Relaxed structures: P-3m1 MgO2H2(0001) on P-43m Cu3NbS4(110)

10 cells of MgO2H2(0001) on 2 of Cu3NbS4(110), with [1-100] along [001]; the film is strained by +0.8% and −1.2% in the plane and +0.3% along its normal. The learned potential PET-MAD placed the film on the substrate, for up to three pairs of terminations. DFT then relaxed up to 6 Å on each side of the interface, with the rest of the substrate held and the rest of the film rigid, and the same atoms of each slab alone.

The interface (30 Cu, 80 H, 40 Mg, 10 Nb, 80 O and 40 S atoms), relaxed in r2SCAN+rVV10:
280
Lattice="5.4478 0 0 0 15.4086 0 0 0 51.84" pbc="T T F"
S 4.175 4.192 6.707
S 4.175 11.896 6.707
Cu 2.966 5.982 7.146
Cu 2.966 13.686 7.146
Nb 2.737 3.847 8.529
Nb 2.737 11.551 8.529
S 1.358 2.036 8.597
Cu 0.012 3.937 8.632
S 1.358 9.74 8.597
Cu 0.012 11.641 8.632
S 1.399 5.806 8.704
S 1.399 13.51 8.704
S 4.035 3.815 10.449
S 4.035 11.519 10.449
Cu 2.665 1.929 10.499
Cu 2.665 9.633 10.499
S 4.059 0.001 10.566
Cu 2.767 5.737 10.556
S 4.059 7.705 10.566
Cu 2.767 13.441 10.556
Cu 0 0 12.449
Nb 2.724 0 12.449
S 1.389 1.887 12.449
S 1.389 5.817 12.449
Cu 0 7.704 12.449
Nb 2.724 7.704 12.449
S 1.389 9.592 12.449
S 1.389 13.521 12.449
S 4.059 0 14.336
S 4.059 7.704 14.336
Cu 2.724 1.926 14.375
S 4.059 3.852 14.414
Cu 2.724 5.778 14.375
Cu 2.724 9.63 14.375
S 4.059 11.556 14.414
Cu 2.724 13.482 14.375
S 1.389 1.965 16.301
Cu 0 3.852 16.301
Nb 2.724 3.852 16.301
S 1.389 5.74 16.301
S 1.389 9.669 16.301
Cu 0 11.556 16.301
Nb 2.724 11.556 16.301
S 1.389 13.444 16.301
Cu 2.724 1.926 18.227
S 4.059 3.852 18.189
Cu 2.724 5.778 18.227
Cu 2.724 9.63 18.227
S 4.059 11.556 18.189
Cu 2.724 13.482 18.227
S 4.059 0 18.266
S 4.059 7.704 18.266
Cu 0 0 20.153
Nb 2.724 0 20.153
S 1.389 1.887 20.153
S 1.389 5.817 20.153
Cu 0 7.704 20.153
Nb 2.724 7.704 20.153
S 1.389 9.592 20.153
S 1.389 13.521 20.153
Cu 2.787 13.353 21.913
S 4.106 0.028 22.049
Cu 2.708 1.968 22.028
S 4.013 11.426 22.002
S 4.044 3.889 22.068
Cu 2.703 5.795 22.142
S 4.042 7.702 22.052
Cu 2.637 9.581 22.185
Cu 0.071 11.531 23.75
S 1.389 13.525 23.683
Cu 4.595 13.921 23.689
S 1.38 1.97 23.9
Cu 0.064 3.879 23.866
Nb 2.775 3.794 24.029
Nb 2.763 11.704 23.983
S 1.499 5.735 24.184
S 1.472 9.785 24.169
S 4.274 12.456 25.532
S 4.225 3.77 25.771
Cu 2.777 5.49 26.125
H 2.549 0.346 27.338
H 0.024 8.063 27.272
H 2.465 9.674 27.278
H 5.311 11.214 27.334
H 5.318 14.114 27.347
H 5.343 1.914 27.363
H 2.611 3.199 27.406
H 5.409 4.846 27.353
H 2.664 12.687 27.358
H 2.808 7.382 27.508
O 2.778 6.464 27.822
O 5.383 8.025 28.226
O 2.596 9.479 28.209
O 2.606 0.323 28.294
O 5.357 1.858 28.32
O 2.608 3.384 28.346
O 5.417 4.925 28.308
O 5.349 11.1 28.286
O 2.613 12.632 28.313
O 5.34 14.168 28.303
Mg 4.475 6.463 29.187
Mg 4.416 9.574 29.227
Mg 4.421 0.308 29.28
Mg 4.441 3.377 29.334
Mg 1.696 4.886 29.323
Mg 1.689 11.114 29.292
Mg 4.422 12.643 29.337
Mg 1.695 14.181 29.308
Mg 1.697 1.835 29.361
Mg 1.642 8.084 29.36
O 3.502 7.982 30.218
O 3.511 4.998 30.274
O 0.828 6.489 30.293
O 3.492 11.057 30.336
O 0.776 0.302 30.382
O 3.518 1.852 30.394
O 0.786 3.406 30.419
O 0.755 9.572 30.361
O 0.785 12.628 30.386
O 3.505 14.183 30.375
H 3.494 5.067 31.233
H 3.572 7.934 31.176
H 0.711 0.249 31.339
H 3.571 1.767 31.35
H 0.79 6.451 31.254
H 0.724 9.698 31.314
H 3.472 11.002 31.295
H 0.919 12.629 31.337
H 3.528 14.292 31.329
H 0.856 3.382 31.377
H 2.512 0.333 31.934
H 5.349 1.863 31.929
H 2.672 3.354 31.932
H 5.311 4.865 31.932
H 2.553 6.506 31.932
H 5.374 8.074 31.932
H 2.569 9.508 31.932
H 5.277 11.215 31.937
H 2.695 12.682 31.933
H 5.32 14.098 31.932
O 2.608 0.314 32.89
O 5.332 1.855 32.89
O 2.608 3.396 32.89
O 5.332 4.937 32.89
O 2.608 6.478 32.89
O 5.332 8.018 32.89
O 2.608 9.559 32.89
O 5.332 11.1 32.89
O 2.608 12.641 32.89
O 5.332 14.182 32.89
Mg 4.419 0.314 33.93
Mg 1.695 1.855 33.93
Mg 4.419 3.396 33.93
Mg 1.695 4.936 33.93
Mg 4.419 6.477 33.93
Mg 1.695 8.018 33.93
Mg 4.419 9.559 33.93
Mg 1.695 11.1 33.93
Mg 4.419 12.641 33.93
Mg 1.695 14.181 33.93
O 0.783 0.313 34.97
O 3.507 1.854 34.97
O 0.783 3.395 34.97
O 3.507 4.936 34.97
O 0.783 6.477 34.97
O 3.507 8.018 34.97
O 0.783 9.558 34.97
O 3.507 11.099 34.97
O 0.783 12.64 34.97
O 3.507 14.181 34.97
H 0.793 0.312 35.935
H 3.517 1.853 35.935
H 0.793 3.393 35.935
H 3.517 4.934 35.935
H 0.793 6.475 35.935
H 3.517 8.016 35.935
H 0.793 9.557 35.935
H 3.517 11.098 35.935
H 0.793 12.639 35.935
H 3.517 14.179 35.935
H 2.594 0.313 36.514
H 5.318 1.854 36.514
H 2.594 3.395 36.514
H 5.318 4.936 36.514
H 2.594 6.477 36.514
H 5.318 8.018 36.514
H 2.594 9.559 36.514
H 5.318 11.099 36.514
H 2.594 12.64 36.514
H 5.318 14.181 36.514
O 2.608 0.314 37.479
O 5.332 1.855 37.479
O 2.608 3.396 37.479
O 5.332 4.937 37.479
O 2.608 6.478 37.479
O 5.332 8.018 37.479
O 2.608 9.559 37.479
O 5.332 11.1 37.479
O 2.608 12.641 37.479
O 5.332 14.182 37.479
Mg 4.419 0.314 38.519
Mg 1.695 1.855 38.519
Mg 4.419 3.396 38.519
Mg 1.695 4.936 38.519
Mg 4.419 6.477 38.519
Mg 1.695 8.018 38.519
Mg 4.419 9.559 38.519
Mg 1.695 11.1 38.519
Mg 4.419 12.641 38.519
Mg 1.695 14.181 38.519
O 0.783 0.313 39.559
O 3.507 1.854 39.559
O 0.783 3.395 39.559
O 3.507 4.936 39.559
O 0.783 6.477 39.559
O 3.507 8.018 39.559
O 0.783 9.558 39.559
O 3.507 11.099 39.559
O 0.783 12.64 39.559
O 3.507 14.181 39.559
H 0.793 0.312 40.524
H 3.517 1.853 40.524
H 0.793 3.393 40.524
H 3.517 4.934 40.524
H 0.793 6.475 40.524
H 3.517 8.016 40.524
H 0.793 9.557 40.524
H 3.517 11.098 40.524
H 0.793 12.639 40.524
H 3.517 14.179 40.524
H 2.6 0.312 41.153
H 5.324 1.853 41.153
H 2.6 3.394 41.153
H 5.324 4.935 41.153
H 2.6 6.476 41.153
H 5.324 8.016 41.153
H 2.6 9.557 41.153
H 5.324 11.098 41.153
H 2.6 12.639 41.153
H 5.324 14.18 41.153
O 2.608 0.313 42.111
O 5.332 1.854 42.111
O 2.608 3.394 42.111
O 5.332 4.935 42.111
O 2.608 6.476 42.111
O 5.332 8.017 42.111
O 2.608 9.558 42.111
O 5.332 11.099 42.111
O 2.608 12.64 42.111
O 5.332 14.181 42.111
Mg 4.418 0.313 43.158
Mg 1.694 1.854 43.158
Mg 4.418 3.395 43.158
Mg 1.694 4.936 43.158
Mg 4.418 6.477 43.158
Mg 1.694 8.018 43.158
Mg 4.418 9.558 43.158
Mg 1.694 11.099 43.158
Mg 4.418 12.64 43.158
Mg 1.694 14.181 43.158
O 0.779 0.313 44.182
O 3.503 1.853 44.182
O 0.779 3.394 44.182
O 3.503 4.935 44.182
O 0.779 6.476 44.182
O 3.503 8.017 44.182
O 0.779 9.558 44.182
O 3.503 11.099 44.182
O 0.779 12.639 44.182
O 3.503 14.18 44.182
H 0.786 0.307 45.137
H 3.51 1.848 45.137
H 0.786 3.388 45.137
H 3.51 4.929 45.137
H 0.786 6.47 45.137
H 3.51 8.011 45.137
H 0.786 9.552 45.137
H 3.51 11.093 45.137
H 0.786 12.634 45.137
H 3.51 14.175 45.137

The strained slab of P-3m1 MgO2H2(0001) alone (80 H, 40 Mg and 80 O atoms), relaxed in r2SCAN+rVV10:
200
Lattice="5.4478 0 0 0 15.4086 0 0 0 32" pbc="T T F"
H 2.611 0.309 7.085
H 5.335 1.85 7.085
H 2.611 3.39 7.085
H 5.335 4.931 7.085
H 2.611 6.472 7.085
H 5.335 8.013 7.085
H 2.611 9.554 7.085
H 5.335 11.095 7.085
H 2.611 12.636 7.085
H 5.335 14.177 7.085
O 2.624 0.311 8.041
O 5.348 1.852 8.041
O 2.624 3.393 8.041
O 5.348 4.934 8.041
O 2.624 6.475 8.041
O 5.348 8.016 8.041
O 2.624 9.557 8.041
O 5.348 11.098 8.041
O 2.624 12.638 8.041
O 5.348 14.179 8.041
Mg 4.433 0.311 9.074
Mg 1.709 1.852 9.074
Mg 4.433 3.393 9.074
Mg 1.709 4.934 9.074
Mg 4.433 6.475 9.074
Mg 1.709 8.016 9.074
Mg 4.433 9.557 9.074
Mg 1.709 11.098 9.074
Mg 4.433 12.638 9.074
Mg 1.709 14.179 9.074
O 0.795 0.311 10.117
O 3.519 1.852 10.117
O 0.795 3.393 10.117
O 3.519 4.934 10.117
O 0.795 6.475 10.117
O 3.519 8.016 10.117
O 0.795 9.557 10.117
O 3.519 11.098 10.117
O 0.795 12.638 10.117
O 3.519 14.179 10.117
H 0.804 0.311 11.077
H 3.528 1.852 11.077
H 0.804 3.393 11.077
H 3.528 4.934 11.077
H 0.804 6.474 11.077
H 3.528 8.015 11.077
H 0.804 9.556 11.077
H 3.528 11.097 11.077
H 0.804 12.638 11.077
H 3.528 14.179 11.077
H 2.605 0.311 11.703
H 5.329 1.852 11.703
H 2.605 3.393 11.703
H 5.329 4.934 11.703
H 2.605 6.474 11.703
H 5.329 8.015 11.703
H 2.605 9.556 11.703
H 5.329 11.097 11.703
H 2.605 12.638 11.703
H 5.329 14.179 11.703
O 2.613 0.311 12.664
O 5.337 1.852 12.664
O 2.613 3.393 12.664
O 5.337 4.934 12.664
O 2.613 6.475 12.664
O 5.337 8.016 12.664
O 2.613 9.557 12.664
O 5.337 11.098 12.664
O 2.613 12.638 12.664
O 5.337 14.179 12.664
Mg 4.424 0.311 13.704
Mg 1.7 1.852 13.704
Mg 4.424 3.393 13.704
Mg 1.7 4.934 13.704
Mg 4.424 6.475 13.704
Mg 1.7 8.015 13.704
Mg 4.424 9.556 13.704
Mg 1.7 11.097 13.704
Mg 4.424 12.638 13.704
Mg 1.7 14.179 13.704
O 0.788 0.311 14.743
O 3.512 1.851 14.743
O 0.788 3.392 14.743
O 3.512 4.933 14.743
O 0.788 6.474 14.743
O 3.512 8.015 14.743
O 0.788 9.556 14.743
O 3.512 11.097 14.743
O 0.788 12.637 14.743
O 3.512 14.178 14.743
H 0.798 0.309 15.708
H 3.522 1.85 15.708
H 0.798 3.391 15.708
H 3.522 4.932 15.708
H 0.798 6.472 15.708
H 3.522 8.013 15.708
H 0.798 9.554 15.708
H 3.522 11.095 15.708
H 0.798 12.636 15.708
H 3.522 14.177 15.708
H 2.599 0.311 16.288
H 5.323 1.852 16.288
H 2.599 3.393 16.288
H 5.323 4.933 16.288
H 2.599 6.474 16.288
H 5.323 8.015 16.288
H 2.599 9.556 16.288
H 5.323 11.097 16.288
H 2.599 12.638 16.288
H 5.323 14.178 16.288
O 2.613 0.311 17.253
O 5.337 1.852 17.253
O 2.613 3.393 17.253
O 5.337 4.934 17.253
O 2.613 6.475 17.253
O 5.337 8.016 17.253
O 2.613 9.557 17.253
O 5.337 11.098 17.253
O 2.613 12.638 17.253
O 5.337 14.179 17.253
Mg 4.424 0.311 18.293
Mg 1.7 1.852 18.293
Mg 4.424 3.393 18.293
Mg 1.7 4.934 18.293
Mg 4.424 6.475 18.293
Mg 1.7 8.015 18.293
Mg 4.424 9.556 18.293
Mg 1.7 11.097 18.293
Mg 4.424 12.638 18.293
Mg 1.7 14.179 18.293
O 0.788 0.311 19.332
O 3.512 1.851 19.332
O 0.788 3.392 19.332
O 3.512 4.933 19.332
O 0.788 6.474 19.332
O 3.512 8.015 19.332
O 0.788 9.556 19.332
O 3.512 11.097 19.332
O 0.788 12.637 19.332
O 3.512 14.178 19.332
H 0.798 0.309 20.297
H 3.522 1.85 20.297
H 0.798 3.391 20.297
H 3.522 4.932 20.297
H 0.798 6.472 20.297
H 3.522 8.013 20.297
H 0.798 9.554 20.297
H 3.522 11.095 20.297
H 0.798 12.636 20.297
H 3.522 14.177 20.297
H 2.606 0.309 20.926
H 5.33 1.85 20.926
H 2.606 3.391 20.926
H 5.33 4.932 20.926
H 2.606 6.473 20.926
H 5.33 8.014 20.926
H 2.606 9.555 20.926
H 5.33 11.095 20.926
H 2.606 12.636 20.926
H 5.33 14.177 20.926
O 2.613 0.31 21.885
O 5.337 1.851 21.885
O 2.613 3.392 21.885
O 5.337 4.933 21.885
O 2.613 6.474 21.885
O 5.337 8.014 21.885
O 2.613 9.555 21.885
O 5.337 11.096 21.885
O 2.613 12.637 21.885
O 5.337 14.178 21.885
Mg 4.423 0.311 22.931
Mg 1.699 1.851 22.931
Mg 4.423 3.392 22.931
Mg 1.699 4.933 22.931
Mg 4.423 6.474 22.931
Mg 1.699 8.015 22.931
Mg 4.423 9.556 22.931
Mg 1.699 11.097 22.931
Mg 4.423 12.637 22.931
Mg 1.699 14.178 22.931
O 0.784 0.31 23.956
O 3.508 1.851 23.956
O 0.784 3.392 23.956
O 3.508 4.933 23.956
O 0.784 6.473 23.956
O 3.508 8.014 23.956
O 0.784 9.555 23.956
O 3.508 11.096 23.956
O 0.784 12.637 23.956
O 3.508 14.178 23.956
H 0.791 0.304 24.911
H 3.515 1.845 24.911
H 0.791 3.386 24.911
H 3.515 4.927 24.911
H 0.791 6.468 24.911
H 3.515 8.008 24.911
H 0.791 9.549 24.911
H 3.515 11.09 24.911
H 0.791 12.631 24.911
H 3.515 14.172 24.911
